Relaxed crystal structures

Hg3IBr5 (Cmc21), relaxed in r2SCAN+rVV10:
{"group": "Cmc2_1", "cell": {"a": 13.318, "b": 6.949, "c": 12.789}, "sites": [["Hg", "4a", 0, 0.3441, 0], ["Hg", "8b", 0.3304, 0.339, -0.0047], ["I", "4a", 0, 0.0614, 0.138], ["Br", "8b", 0.3302, 0.0685, 0.1254], ["Br", "4a", 0, 0.3907, 0.3684], ["Br", "8b", 0.3303, 0.3886, 0.3668]]}

Hg3IBr5 (P31m), relaxed in r2SCAN+rVV10:
{"group": "P31m", "cell": {"a": 7.066, "c": 6.354}, "sites": [["Hg", "3c", 0.3376, 0, 0], ["I", "1a", 0, 0, 0.2705], ["Br", "2b", "1/3", "2/3", 0.2531], ["Br", "3c", 0.6603, 0, 0.7497]]}

Hg3Br5Cl (Cmc21), relaxed in r2SCAN+rVV10:
{"group": "Cmc2_1", "cell": {"a": 13.224, "b": 6.801, "c": 12.38}, "sites": [["Hg", "4a", 0, 0.3356, 0], ["Hg", "8b", 0.3351, 0.3388, 0.004], ["Cl", "4a", 0, 0.0671, 0.1243], ["Br", "8b", 0.3354, 0.0613, 0.1356], ["Br", "4a", 0, 0.3847, 0.3694], ["Br", "8b", 0.3342, 0.3874, 0.3702]]}

Hg3IBr5 (Cmc21), relaxed in r2SCAN+rVV10:
{"group": "Cmc2_1", "cell": {"a": 4.451, "b": 20.82, "c": 12.795}, "sites": [["Hg", "4a", 0, 0.1149, 0.002], ["Hg", "4a", 0, 0.4453, -0.0011], ["Hg", "4a", 0, 0.7797, 0.0015], ["I", "4a", 0, 0.021, 0.1417], ["Br", "4a", 0, 0.3537, 0.1273], ["Br", "4a", 0, 0.6907, 0.1316], ["Br", "4a", 0, 0.1309, 0.3715], ["Br", "4a", 0, 0.4628, 0.3719], ["Br", "4a", 0, 0.7962, 0.3709]]}

Hg3IBr5 (Cc), relaxed in r2SCAN+rVV10:
{"group": "Cc", "cell": {"a": 12.315, "b": 7.332, "c": 13.21, "beta": 100.11}, "sites": [["Hg", "4a", 0, 0.3281, 0.003], ["Hg", "4a", 0.3365, 0.3275, 0.0005], ["Hg", "4a", 0.667, 0.336, -0.0015], ["I", "4a", 0.1585, 0.4699, 0.1414], ["Br", "4a", 0.4887, 0.4627, 0.1297], ["Br", "4a", 0.8192, 0.4674, 0.1294], ["Br", "4a", 0.8477, 0.2036, 0.8713], ["Br", "4a", 0.1825, 0.1988, 0.8708], ["Br", "4a", 0.5121, 0.2087, 0.8696]]}

Tl3PbBr5 (I4/mcm), relaxed in PBE:
{"group": "I4/mcm", "cell": {"a": 8.647, "c": 17.785}, "sites": [["Tl", "4a", 0, 0, 0.25], ["Tl", "8h", 0.1584, 0.6584, 0], ["Pb", "4b", 0, 0.5, 0.25], ["Br", "4c", 0, 0, 0], ["Br", "16l", 0.1865, 0.6865, 0.3517]]}

Hg3IBr5 (Cc), relaxed in r2SCAN+rVV10:
{"group": "Cc", "cell": {"a": 7.325, "b": 12.399, "c": 12.987, "beta": 97.18}, "sites": [["Hg", "4a", 0.998, 0.9982, 0.003], ["Hg", "4a", 0.9999, 0.336, -0.0004], ["Hg", "4a", 0.0045, 0.667, 1.0034], ["I", "4a", 0.1626, 0.13, 0.1449], ["Br", "4a", 0.1559, 0.4622, 0.1328], ["Br", "4a", 0.1639, 0.7946, 0.133], ["Br", "4a", 0.8395, 0.8719, 0.8713], ["Br", "4a", 0.8451, 0.2062, 0.8698], ["Br", "4a", 0.8493, 0.5416, 0.8702]]}
